Relaxed structures from a DFT study of cyclo[C(CH(CH3)2)CH(O)CHC(CH2)CHCH] adsorbed on Ru(0001)

They can include metastable forms and reference structures, such as a clean host or a free molecule. Learned potentials proposed many of the starting structures, and made any amorphous part.

A slab (C10H13ORu100), relaxed in rev-vdW-DF2 with the first 50 atoms held:
124
Lattice="13.5531 0 0 -6.7765 11.7373 0 0 0 25" pbc="T T F"
Ru 0 1.565 6
Ru 2.711 1.565 6
Ru 5.421 1.565 6
Ru 8.132 1.565 6
Ru 10.842 1.565 6
Ru -1.355 3.912 6
Ru 1.355 3.912 6
Ru 4.066 3.912 6
Ru 6.777 3.912 6
Ru 9.487 3.912 6
Ru -2.711 6.26 6
Ru 0 6.26 6
Ru 2.711 6.26 6
Ru 5.421 6.26 6
Ru 8.132 6.26 6
Ru -4.066 8.607 6
Ru -1.355 8.607 6
Ru 1.355 8.607 6
Ru 4.066 8.607 6
Ru 6.776 8.607 6
Ru -5.421 10.955 6
Ru -2.711 10.955 6
Ru 0 10.955 6
Ru 2.711 10.955 6
Ru 5.421 10.955 6
Ru 1.355 0.782 8.138
Ru 4.066 0.782 8.138
Ru 6.777 0.782 8.138
Ru 9.487 0.782 8.138
Ru 12.198 0.782 8.138
Ru 0 3.13 8.138
Ru 2.711 3.13 8.138
Ru 5.421 3.13 8.138
Ru 8.132 3.13 8.138
Ru 10.843 3.13 8.138
Ru -1.355 5.477 8.138
Ru 1.355 5.477 8.138
Ru 4.066 5.477 8.138
Ru 6.777 5.477 8.138
Ru 9.487 5.477 8.138
Ru -2.711 7.825 8.138
Ru 0 7.825 8.138
Ru 2.711 7.825 8.138
Ru 5.421 7.825 8.138
Ru 8.132 7.825 8.138
Ru -4.066 10.172 8.138
Ru -1.355 10.172 8.138
Ru 1.355 10.172 8.138
Ru 4.066 10.172 8.138
Ru 6.777 10.172 8.138
Ru -0.005 6.242 10.248
Ru -1.358 8.614 10.247
Ru 0.004 1.564 10.278
Ru 2.714 1.566 10.281
Ru 5.418 1.567 10.278
Ru 8.135 1.567 10.277
Ru 10.839 1.563 10.286
Ru -1.357 3.914 10.278
Ru 1.356 3.908 10.272
Ru 4.072 3.913 10.275
Ru 6.772 3.913 10.27
Ru 9.485 3.912 10.277
Ru -2.707 6.257 10.269
Ru 2.714 6.261 10.28
Ru 5.422 6.259 10.273
Ru 8.128 6.259 10.272
Ru -4.071 8.615 10.269
Ru 1.358 8.622 10.283
Ru 4.069 8.607 10.275
Ru 6.773 8.605 10.279
Ru -5.429 10.959 10.285
Ru -2.724 10.962 10.258
Ru 0.005 10.953 10.288
Ru 2.71 10.957 10.271
Ru 5.422 10.951 10.28
Ru 1.355 0.789 12.345
Ru 4.043 0.813 12.339
Ru 6.774 0.814 12.339
Ru 9.518 0.802 12.335
Ru 12.201 0.781 12.337
Ru 0.013 3.11 12.335
Ru 2.714 3.134 12.343
Ru 5.418 3.142 12.336
Ru 8.141 3.149 12.337
Ru 10.827 3.113 12.337
Ru 1.389 5.448 12.319
Ru 4.065 5.478 12.343
Ru 6.781 5.475 12.344
Ru 9.45 5.46 12.326
Ru -2.725 7.821 12.337
Ru 0.028 7.809 12.325
Ru 2.744 7.806 12.329
Ru 5.431 7.818 12.345
Ru 8.1 7.82 12.329
Ru -4.106 10.199 12.343
Ru 4.089 10.177 12.335
Ru 6.77 10.167 12.344
Ru -1.34 5.46 12.394
Ru -1.37 10.2 12.392
Ru 1.344 10.155 12.405
H 7.07 0.857 14.356
C -2.412 9.386 14.392
O 1.236 9.991 14.365
C -1.238 7.184 14.48
C -2.481 7.937 14.459
C 0.014 7.913 14.47
C -1.276 5.733 14.555
H -3.358 9.912 14.619
C -1.202 10.156 14.558
H 4.561 0.297 14.756
H 0.872 7.341 14.851
H -3.362 7.487 14.928
C 0.073 9.376 14.907
H -2.204 5.314 14.963
H -0.38 5.26 14.971
C -1.406 11.486 15.299
C 6.595 0.65 15.353
H 6.342 1.633 15.775
H 7.415 0.198 15.931
H 0.217 9.409 16.014
H -2.852 10.677 16.744
C -1.911 11.247 16.735
H 4.685 0.47 17.24
H -1.167 10.692 17.327

A slab (C10H13ORu100), relaxed in rev-vdW-DF2 with the first 50 atoms held:
124
Lattice="13.5531 0 0 -6.7765 11.7373 0 0 0 25" pbc="T T F"
Ru 0 1.565 6
Ru 2.711 1.565 6
Ru 5.421 1.565 6
Ru 8.132 1.565 6
Ru 10.842 1.565 6
Ru -1.355 3.912 6
Ru 1.355 3.912 6
Ru 4.066 3.912 6
Ru 6.777 3.912 6
Ru 9.487 3.912 6
Ru -2.711 6.26 6
Ru 0 6.26 6
Ru 2.711 6.26 6
Ru 5.421 6.26 6
Ru 8.132 6.26 6
Ru -4.066 8.607 6
Ru -1.355 8.607 6
Ru 1.355 8.607 6
Ru 4.066 8.607 6
Ru 6.776 8.607 6
Ru -5.421 10.955 6
Ru -2.711 10.955 6
Ru 0 10.955 6
Ru 2.711 10.955 6
Ru 5.421 10.955 6
Ru 1.355 0.782 8.138
Ru 4.066 0.782 8.138
Ru 6.777 0.782 8.138
Ru 9.487 0.782 8.138
Ru 12.198 0.782 8.138
Ru 0 3.13 8.138
Ru 2.711 3.13 8.138
Ru 5.421 3.13 8.138
Ru 8.132 3.13 8.138
Ru 10.843 3.13 8.138
Ru -1.355 5.477 8.138
Ru 1.355 5.477 8.138
Ru 4.066 5.477 8.138
Ru 6.777 5.477 8.138
Ru 9.487 5.477 8.138
Ru -2.711 7.825 8.138
Ru 0 7.825 8.138
Ru 2.711 7.825 8.138
Ru 5.421 7.825 8.138
Ru 8.132 7.825 8.138
Ru -4.066 10.172 8.138
Ru -1.355 10.172 8.138
Ru 1.355 10.172 8.138
Ru 4.066 10.172 8.138
Ru 6.777 10.172 8.138
Ru 2.715 10.935 10.245
Ru 0 1.571 10.273
Ru 2.712 1.561 10.28
Ru 5.414 1.565 10.275
Ru 8.128 1.578 10.275
Ru 10.845 1.572 10.251
Ru -1.347 3.917 10.265
Ru 1.358 3.916 10.282
Ru 4.065 3.909 10.279
Ru 6.772 3.919 10.27
Ru 9.482 3.91 10.281
Ru -2.714 6.261 10.279
Ru 0.002 6.264 10.278
Ru 2.707 6.257 10.278
Ru 5.425 6.26 10.285
Ru 8.134 6.26 10.286
Ru -4.062 8.608 10.274
Ru -1.363 8.607 10.271
Ru 1.351 8.602 10.274
Ru 4.067 8.608 10.277
Ru 6.776 8.606 10.277
Ru -5.421 10.952 10.273
Ru -2.713 10.954 10.273
Ru -0.007 10.956 10.28
Ru 5.418 10.953 10.271
Ru 1.382 0.778 12.332
Ru 4.055 0.775 12.346
Ru 6.746 0.768 12.326
Ru 9.456 0.763 12.309
Ru 0.041 3.147 12.333
Ru 2.713 3.125 12.343
Ru 5.39 3.138 12.333
Ru -1.331 5.503 12.336
Ru 1.369 5.484 12.34
Ru 4.065 5.476 12.338
Ru 6.756 5.501 12.339
Ru 9.482 5.503 12.346
Ru -2.719 7.841 12.338
Ru 0 7.835 12.337
Ru 2.699 7.808 12.335
Ru 5.434 7.807 12.337
Ru 8.13 7.838 12.346
Ru 1.325 10.138 12.318
Ru -4.07 10.172 12.346
Ru -1.354 10.168 12.343
Ru 6.816 10.154 12.331
Ru 12.207 0.791 12.353
Ru 8.125 3.115 12.378
Ru 10.854 3.135 12.412
Ru 4.06 10.161 12.393
O 8.11 2.878 14.34
C 9.413 0.836 14.442
H -1.126 5.193 14.414
H 9.791 5.185 14.421
C 10.705 0.179 14.475
C 11.902 1.003 14.486
C 11.758 2.457 14.504
C 4.034 10.468 14.548
C 10.506 3.139 14.605
H -0.873 3.009 14.736
H 8.585 0.213 14.812
C 9.273 2.282 14.896
H 12.796 0.588 14.963
H 3.162 9.958 14.976
H 4.982 10.093 14.954
C 10.414 4.574 15.15
C -1.802 5.284 15.304
H -1.945 6.355 15.494
H 9.108 2.274 15.997
H -1.216 4.853 16.134
H 8.589 4.363 16.349
C 9.63 4.687 16.469
H 9.627 5.736 16.798
H 10.107 4.084 17.258

A slab (C10H13ORu100), relaxed in rev-vdW-DF2 with the first 50 atoms held:
124
Lattice="13.5531 0 0 -6.7765 11.7373 0 0 0 25" pbc="T T F"
Ru 0 1.565 6
Ru 2.711 1.565 6
Ru 5.421 1.565 6
Ru 8.132 1.565 6
Ru 10.842 1.565 6
Ru -1.355 3.912 6
Ru 1.355 3.912 6
Ru 4.066 3.912 6
Ru 6.777 3.912 6
Ru 9.487 3.912 6
Ru -2.711 6.26 6
Ru 0 6.26 6
Ru 2.711 6.26 6
Ru 5.421 6.26 6
Ru 8.132 6.26 6
Ru -4.066 8.607 6
Ru -1.355 8.607 6
Ru 1.355 8.607 6
Ru 4.066 8.607 6
Ru 6.776 8.607 6
Ru -5.421 10.955 6
Ru -2.711 10.955 6
Ru 0 10.955 6
Ru 2.711 10.955 6
Ru 5.421 10.955 6
Ru 1.355 0.782 8.138
Ru 4.066 0.782 8.138
Ru 6.777 0.782 8.138
Ru 9.487 0.782 8.138
Ru 12.198 0.782 8.138
Ru 0 3.13 8.138
Ru 2.711 3.13 8.138
Ru 5.421 3.13 8.138
Ru 8.132 3.13 8.138
Ru 10.843 3.13 8.138
Ru -1.355 5.477 8.138
Ru 1.355 5.477 8.138
Ru 4.066 5.477 8.138
Ru 6.777 5.477 8.138
Ru 9.487 5.477 8.138
Ru -2.711 7.825 8.138
Ru 0 7.825 8.138
Ru 2.711 7.825 8.138
Ru 5.421 7.825 8.138
Ru 8.132 7.825 8.138
Ru -4.066 10.172 8.138
Ru -1.355 10.172 8.138
Ru 1.355 10.172 8.138
Ru 4.066 10.172 8.138
Ru 6.777 10.172 8.138
Ru 4.079 3.927 10.245
Ru 0.002 1.564 10.295
Ru 2.699 1.557 10.279
Ru 5.422 1.561 10.279
Ru 8.135 1.56 10.272
Ru 10.84 1.565 10.285
Ru -1.364 3.92 10.268
Ru 1.345 3.912 10.251
Ru 6.782 3.913 10.272
Ru 9.482 3.913 10.277
Ru -2.716 6.264 10.283
Ru -0.009 6.259 10.271
Ru 2.714 6.258 10.269
Ru 5.42 6.262 10.277
Ru 8.136 6.258 10.278
Ru -4.062 8.61 10.279
Ru -1.355 8.612 10.279
Ru 1.355 8.611 10.271
Ru 4.065 8.611 10.278
Ru 6.776 8.612 10.285
Ru -5.425 10.955 10.27
Ru -2.708 10.952 10.274
Ru 0.001 10.954 10.272
Ru 2.709 10.96 10.269
Ru 5.421 10.951 10.278
Ru 4.097 0.765 12.327
Ru 6.778 0.784 12.342
Ru 9.464 0.773 12.331
Ru 2.744 3.117 12.316
Ru 5.465 3.116 12.316
Ru 8.122 3.127 12.338
Ru 10.803 3.142 12.341
Ru -1.393 5.506 12.338
Ru 1.355 5.488 12.34
Ru 6.802 5.478 12.333
Ru 9.477 5.482 12.339
Ru -2.71 7.832 12.344
Ru 5.431 7.847 12.336
Ru 8.135 7.824 12.337
Ru -0.011 7.853 12.329
Ru 2.705 7.866 12.326
Ru -4.058 10.148 12.333
Ru 6.775 10.138 12.334
Ru -1.343 10.167 12.345
Ru 1.36 10.17 12.343
Ru 4.053 10.15 12.337
Ru 1.374 0.8 12.393
Ru 12.174 0.763 12.355
Ru -0.036 3.131 12.429
Ru 4.09 5.475 12.389
H 11.681 0.749 14.326
O 1.55 0.956 14.351
C 0.182 4.389 14.44
C 2.697 3.07 14.455
H 10.731 3.114 14.486
C 2.679 4.518 14.474
C 1.393 5.192 14.463
C 3.904 5.294 14.55
C 0.136 2.958 14.615
H -0.737 4.952 14.667
H 3.633 2.626 14.823
C 1.483 2.265 14.905
H 1.332 6.182 14.928
H 4.77 4.766 14.964
H 3.789 6.305 14.958
H 13.194 0.293 15.23
C 12.285 0.901 15.272
C -0.997 2.388 15.491
C 11.237 3.152 15.484
H -2.231 4.211 15.76
H 11.606 0.504 16.044
H 1.551 2.114 16.01
H 10.521 2.677 16.172
H -0.595 2.475 16.525

A slab (C10H13ORu100), relaxed in rev-vdW-DF2 with the first 50 atoms held:
124
Lattice="13.5531 0 0 -6.7765 11.7373 0 0 0 25" pbc="T T F"
Ru 0 1.565 6
Ru 2.711 1.565 6
Ru 5.421 1.565 6
Ru 8.132 1.565 6
Ru 10.842 1.565 6
Ru -1.355 3.912 6
Ru 1.355 3.912 6
Ru 4.066 3.912 6
Ru 6.777 3.912 6
Ru 9.487 3.912 6
Ru -2.711 6.26 6
Ru 0 6.26 6
Ru 2.711 6.26 6
Ru 5.421 6.26 6
Ru 8.132 6.26 6
Ru -4.066 8.607 6
Ru -1.355 8.607 6
Ru 1.355 8.607 6
Ru 4.066 8.607 6
Ru 6.776 8.607 6
Ru -5.421 10.955 6
Ru -2.711 10.955 6
Ru 0 10.955 6
Ru 2.711 10.955 6
Ru 5.421 10.955 6
Ru 1.355 0.782 8.138
Ru 4.066 0.782 8.138
Ru 6.777 0.782 8.138
Ru 9.487 0.782 8.138
Ru 12.198 0.782 8.138
Ru 0 3.13 8.138
Ru 2.711 3.13 8.138
Ru 5.421 3.13 8.138
Ru 8.132 3.13 8.138
Ru 10.843 3.13 8.138
Ru -1.355 5.477 8.138
Ru 1.355 5.477 8.138
Ru 4.066 5.477 8.138
Ru 6.777 5.477 8.138
Ru 9.487 5.477 8.138
Ru -2.711 7.825 8.138
Ru 0 7.825 8.138
Ru 2.711 7.825 8.138
Ru 5.421 7.825 8.138
Ru 8.132 7.825 8.138
Ru -4.066 10.172 8.138
Ru -1.355 10.172 8.138
Ru 1.355 10.172 8.138
Ru 4.066 10.172 8.138
Ru 6.777 10.172 8.138
Ru 0.004 10.936 10.245
Ru 0.002 1.56 10.279
Ru 2.704 1.565 10.275
Ru 5.419 1.579 10.278
Ru 8.134 1.575 10.251
Ru 10.844 1.571 10.271
Ru -1.352 3.915 10.283
Ru 1.355 3.908 10.278
Ru 4.065 3.916 10.27
Ru 6.773 3.911 10.296
Ru 9.494 3.916 10.267
Ru -2.71 6.263 10.277
Ru -0.006 6.257 10.278
Ru 2.713 6.258 10.284
Ru 5.416 6.262 10.277
Ru 8.132 6.261 10.284
Ru -4.074 8.607 10.272
Ru -1.36 8.602 10.273
Ru 1.356 8.607 10.277
Ru 4.067 8.606 10.278
Ru 6.779 8.606 10.268
Ru -5.423 10.954 10.272
Ru -2.717 10.956 10.279
Ru 2.706 10.953 10.269
Ru 5.422 10.954 10.271
Ru 1.346 0.774 12.345
Ru 4.034 0.768 12.326
Ru 6.749 0.759 12.314
Ru 9.496 0.778 12.341
Ru 12.228 0.777 12.331
Ru 0.004 3.125 12.343
Ru 2.684 3.136 12.335
Ru 10.883 3.146 12.337
Ru -1.347 5.483 12.34
Ru 1.354 5.475 12.337
Ru 4.036 5.498 12.334
Ru 9.52 5.503 12.341
Ru -2.711 7.834 12.338
Ru -0.011 7.803 12.334
Ru 2.724 7.803 12.335
Ru 5.408 7.848 12.337
Ru 8.136 7.851 12.331
Ru -1.388 10.14 12.317
Ru -4.065 10.169 12.342
Ru 4.104 10.155 12.326
Ru 6.772 10.17 12.344
Ru 5.428 3.104 12.391
Ru 8.147 3.159 12.432
Ru 6.768 5.508 12.356
Ru 1.343 10.153 12.388
H 7.094 5.973 14.278
C 9.123 2.344 14.45
O 5.465 2.861 14.35
C 7.997 0.112 14.474
C 6.73 0.814 14.453
C 9.22 0.894 14.465
H 9.614 5.457 14.514
C 1.286 10.401 14.55
C 7.903 3.09 14.621
H 10.067 2.864 14.677
H 5.88 0.22 14.82
H 10.11 0.455 14.929
C 6.632 2.265 14.906
H 0.399 9.91 14.966
H 2.223 9.998 14.955
H 5.856 4.891 15.099
C 6.839 5.36 15.201
C 7.961 4.364 15.485
C 9.3 5.093 15.525
H 10.129 4.484 15.909
H 6.464 2.279 16.011
H 6.793 6.145 15.974
H 9.224 5.998 16.146
H 7.78 3.991 16.518
